Relaxed structures: Pt(111) on AlF3(01−12) (rhombohedral trifluoride structure)

The metal film is strained to fit the substrate, and the learned potential PET-MAD placed it. DFT then relaxed the substrate's upper half and the film's two nearest planes, with the rest of the film rigid.

The substrate's slab alone (18 Al and 54 F atoms), relaxed in r2SCAN+rVV10:
72
Lattice="0 5.0022 0 -14.4046 0 0 0 0 30.6052" pbc="T T F"
F -11.52 2.199 5.5
F -6.719 2.199 5.5
F -1.917 2.199 5.5
F -13.115 0.629 6.813
F -8.313 0.629 6.813
F -3.512 0.629 6.813
F -13.511 3.173 6.856
F -8.71 3.173 6.856
F -3.908 3.173 6.856
Al -12.036 2.1 7.082
Al -7.235 2.1 7.082
Al -2.433 2.1 7.082
Al -14.403 4.584 7.382
Al -9.601 4.584 7.382
Al -4.8 4.584 7.382
F -10.636 0.99 7.54
F -5.834 0.99 7.54
F -1.033 0.99 7.54
F -11.048 3.596 7.564
F -6.246 3.596 7.564
F -1.445 3.596 7.564
F -12.464 2.004 8.924
F -7.662 2.004 8.924
F -2.861 2.004 8.924
F -13.858 4.514 9.027
F -9.056 4.514 9.027
F -4.255 4.514 9.027
F -11.046 0.427 10.357
F -6.245 0.427 10.357
F -1.443 0.427 10.357
F -10.561 2.929 10.357
F -5.759 2.929 10.357
F -0.957 2.929 10.357
Al -12.004 1.911 10.707
Al -7.202 1.911 10.707
Al -2.401 1.911 10.707
Al -9.603 4.412 10.707
Al -4.801 4.412 10.707
Al 0 4.412 10.707
F -13.439 0.895 11.068
F -8.637 0.895 11.068
F -3.836 0.895 11.068
F -12.961 3.383 11.068
F -8.159 3.383 11.068
F -3.357 3.383 11.068
F -11.446 1.808 12.387
F -6.645 1.808 12.387
F -1.843 1.808 12.387
F -10.06 4.318 12.489
F -5.258 4.318 12.489
F -0.457 4.318 12.489
F -13.44 2.727 13.85
F -8.639 2.727 13.85
F -3.837 2.727 13.85
F -13.029 0.33 13.872
F -8.228 0.33 13.872
F -3.426 0.33 13.872
Al -11.993 1.738 14.03
Al -7.192 1.738 14.03
Al -2.39 1.738 14.03
Al -9.627 4.222 14.332
Al -4.826 4.222 14.332
Al -0.024 4.222 14.332
F -10.708 0.689 14.602
F -5.907 0.689 14.602
F -1.105 0.689 14.602
F -11.102 3.147 14.559
F -6.3 3.147 14.559
F -1.499 3.147 14.559
F -13.913 4.124 15.913
F -9.111 4.124 15.913
F -4.309 4.124 15.913

The strained film alone (40 Pt atoms), relaxed in r2SCAN+rVV10:
40
Lattice="0 5.0022 0 -14.4046 0 0 0 0 30.6052" pbc="T T F"
Pt -14.058 0.327 18.137
Pt -11.177 0.327 18.137
Pt -8.296 0.327 18.137
Pt -5.415 0.327 18.137
Pt -2.534 0.327 18.137
Pt -12.617 2.828 18.137
Pt -9.737 2.828 18.137
Pt -6.856 2.828 18.137
Pt -3.975 2.828 18.137
Pt -1.094 2.828 18.137
Pt -14.056 1.988 20.296
Pt -11.175 1.988 20.296
Pt -8.294 1.988 20.296
Pt -5.413 1.988 20.296
Pt -2.532 1.988 20.296
Pt -12.616 4.489 20.296
Pt -9.735 4.489 20.296
Pt -6.854 4.489 20.296
Pt -3.973 4.489 20.296
Pt -1.092 4.489 20.296
Pt -12.613 1.149 22.404
Pt -9.732 1.149 22.404
Pt -6.852 1.149 22.404
Pt -3.971 1.149 22.404
Pt -1.09 1.149 22.404
Pt -14.054 3.65 22.404
Pt -11.173 3.65 22.404
Pt -8.292 3.65 22.404
Pt -5.411 3.65 22.404
Pt -2.53 3.65 22.404
Pt -14.054 0.315 24.67
Pt -11.173 0.315 24.67
Pt -8.292 0.315 24.67
Pt -5.411 0.315 24.67
Pt -2.53 0.315 24.67
Pt -12.613 2.816 24.67
Pt -9.732 2.816 24.67
Pt -6.852 2.816 24.67
Pt -3.971 2.816 24.67
Pt -1.09 2.816 24.67
